Relaxed structures: P42/mnm ZnF2(100) on Pnma CaSnO3(100)

3 cells of ZnF2(100) on 1 of CaSnO3(100), with [01-1] along [001]; the film is strained by +2.4% and −3.6% in the plane and +1.1% along its normal. The learned potential PET-MAD placed the film on the substrate, for up to three pairs of terminations. DFT then relaxed up to 6 Å on each side of the interface, with the rest of the substrate held and the rest of the film rigid, and the same atoms of each slab alone.

The interface (14 Ca, 48 F, 42 O, 14 Sn and 24 Zn atoms), relaxed in r2SCAN+rVV10:
142
Lattice="5.5101 0 0 0 7.8854 0 0 0 51.84" pbc="T T F"
O 3.823 0.141 6.695
O 3.823 3.803 6.694
Ca 2.985 5.915 7.331
O 0.665 1.971 7.354
Sn 5.473 0.09 7.739
Ca 2.873 1.973 7.715
Sn 5.473 3.852 7.739
O 5.249 5.913 7.78
O 1.73 4.329 8.683
O 1.729 7.498 8.684
O 4.532 0.382 9.496
O 4.531 3.558 9.493
O 2.195 1.971 10.206
Ca 0.1 5.914 10.182
Sn 2.762 0.019 10.454
Sn 2.761 3.922 10.455
O 3.309 5.913 10.619
Ca 5.467 1.971 10.849
O 1.115 4.371 11.625
O 1.115 7.458 11.625
O 3.842 0.425 12.179
O 3.842 3.517 12.179
Ca 2.678 5.914 13.014
O 0.57 1.971 13.102
Sn 0 0 13.32
Sn 0 3.943 13.32
O 4.94 5.914 13.537
Ca 2.832 1.971 13.626
O 1.668 4.368 14.461
O 1.668 7.46 14.461
O 4.423 0.425 15.02
O 4.423 3.517 15.02
O 2.185 1.971 15.944
Ca 0.077 5.914 15.855
Sn 2.755 0 16.161
Sn 2.755 3.943 16.161
O 3.325 5.914 16.379
Ca 5.433 1.971 16.467
O 1.087 4.368 17.302
O 1.087 7.46 17.302
O 3.842 0.425 17.861
O 3.842 3.517 17.861
Ca 2.678 5.914 18.697
O 0.57 1.971 18.785
Sn 0 0 19.003
Sn 0 3.943 19.003
O 4.94 5.914 19.22
Ca 2.832 1.971 19.309
O 1.668 4.368 20.144
O 1.668 7.46 20.144
O 4.415 0.42 20.695
O 4.424 3.517 20.711
Ca 0.069 5.927 21.508
O 2.194 1.975 21.63
Sn 2.751 3.95 21.838
Sn 2.761 7.881 21.856
Ca 5.436 1.945 22.133
O 3.326 5.913 22.065
O 1.061 4.389 22.938
O 1.064 7.465 22.932
O 3.839 0.454 23.555
O 3.759 3.563 23.605
O 0.497 1.988 24.413
Ca 2.632 5.861 24.418
Sn 5.477 3.998 24.609
Sn 0.018 7.845 24.646
O 4.842 5.941 24.884
Ca 2.699 1.986 25.008
O 1.709 7.525 25.708
O 1.512 4.311 25.837
F 4.449 0.658 26.281
F 4.335 3.463 26.324
F 2.359 1.84 27.208
Zn 0.851 4.713 27.534
Zn 2.277 7.693 27.481
Zn 4.27 2.084 27.793
F 2.327 5.783 28.38
F 0.349 3.02 28.533
F 3.865 0.334 28.711
F 5.1 5.621 28.818
F 1.171 0.391 29.017
F 3.231 3.084 29.185
Zn 1.522 2.237 29.947
Zn 3.393 4.911 29.888
Zn 5.168 7.431 29.955
F 1.67 4.122 30.805
F 5.375 1.445 30.871
F 3.573 6.63 30.888
F 2.616 1.419 31.373
F 4.459 4.092 31.385
F 0.8 6.696 31.374
Zn 4.273 2.237 32.296
Zn 0.599 4.865 32.296
Zn 2.436 7.494 32.296
F 4.07 0.42 33.237
F 0.397 3.048 33.237
F 2.233 5.677 33.237
F 1.316 0.419 33.724
F 3.153 3.047 33.724
F 4.99 5.676 33.724
Zn 1.518 2.236 34.662
Zn 3.354 4.864 34.662
Zn 5.191 7.493 34.662
F 5.395 1.423 35.603
F 1.722 4.052 35.603
F 3.558 6.68 35.603
F 2.638 1.425 36.089
F 4.475 4.053 36.089
F 0.802 6.682 36.089
Zn 4.273 2.237 37.028
Zn 0.599 4.865 37.028
Zn 2.436 7.494 37.028
F 4.07 0.42 37.969
F 0.397 3.048 37.969
F 2.233 5.677 37.969
F 1.316 0.419 38.456
F 3.153 3.047 38.456
F 4.99 5.676 38.456
Zn 1.518 2.236 39.394
Zn 3.354 4.864 39.394
Zn 5.191 7.493 39.394
F 5.365 1.45 40.298
F 1.692 4.079 40.298
F 3.529 6.707 40.298
F 2.608 1.452 40.864
F 4.444 4.081 40.864
F 0.771 6.709 40.864
Zn 4.279 2.234 41.763
Zn 0.606 4.863 41.763
Zn 2.442 7.491 41.763
F 4.143 0.367 42.633
F 0.469 2.995 42.633
F 2.306 5.624 42.633
F 1.431 0.332 43.299
F 3.268 2.96 43.299
F 5.104 5.589 43.299
Zn 1.489 2.273 44.17
Zn 3.326 4.901 44.17
Zn 5.163 7.53 44.17
F 0.097 1.297 45.111
F 1.934 3.925 45.111
F 3.77 6.554 45.111

The strained slab of P42/mnm ZnF2(100) alone (48 F and 24 Zn atoms), relaxed in r2SCAN+rVV10:
72
Lattice="5.5101 0 0 0 7.8854 0 0 0 32" pbc="T T F"
F 2.841 1.31 6.751
F 4.678 3.938 6.751
F 1.005 6.566 6.751
Zn 4.23 2.286 7.691
Zn 0.557 4.914 7.692
Zn 2.393 7.543 7.692
F 4.185 0.328 8.546
F 0.512 2.955 8.545
F 2.35 5.584 8.544
F 1.386 0.367 9.231
F 3.223 2.995 9.229
F 5.059 5.623 9.23
Zn 1.512 2.241 10.09
Zn 3.349 4.869 10.09
Zn 5.185 7.498 10.09
F 5.35 1.459 10.981
F 1.676 4.088 10.981
F 3.513 6.716 10.981
F 2.597 1.457 11.553
F 4.434 4.085 11.553
F 0.761 6.714 11.553
Zn 4.262 2.242 12.45
Zn 0.589 4.87 12.45
Zn 2.426 7.498 12.45
F 4.059 0.425 13.391
F 0.386 3.053 13.391
F 2.223 5.682 13.391
F 1.306 0.424 13.877
F 3.143 3.052 13.877
F 4.979 5.681 13.877
Zn 1.507 2.24 14.816
Zn 3.344 4.869 14.816
Zn 5.181 7.497 14.816
F 5.385 1.428 15.756
F 1.711 4.056 15.756
F 3.548 6.685 15.756
F 2.628 1.43 16.242
F 4.465 4.058 16.242
F 0.791 6.687 16.242
Zn 4.262 2.242 17.182
Zn 0.589 4.87 17.182
Zn 2.426 7.498 17.182
F 4.059 0.425 18.123
F 0.386 3.053 18.123
F 2.223 5.682 18.123
F 1.306 0.424 18.609
F 3.143 3.052 18.609
F 4.979 5.681 18.609
Zn 1.507 2.24 19.548
Zn 3.344 4.869 19.548
Zn 5.181 7.497 19.548
F 5.355 1.455 20.451
F 1.682 4.083 20.451
F 3.518 6.712 20.451
F 2.597 1.457 21.018
F 4.434 4.086 21.018
F 0.76 6.714 21.018
Zn 4.269 2.239 21.916
Zn 0.595 4.868 21.916
Zn 2.432 7.496 21.916
F 4.132 0.371 22.787
F 0.459 3 22.787
F 2.295 5.628 22.787
F 1.42 0.337 23.453
F 3.257 2.965 23.453
F 5.094 5.593 23.453
Zn 1.479 2.277 24.323
Zn 3.316 4.906 24.323
Zn 5.152 7.535 24.323
F 0.086 1.302 25.265
F 1.923 3.93 25.265
F 3.76 6.559 25.265
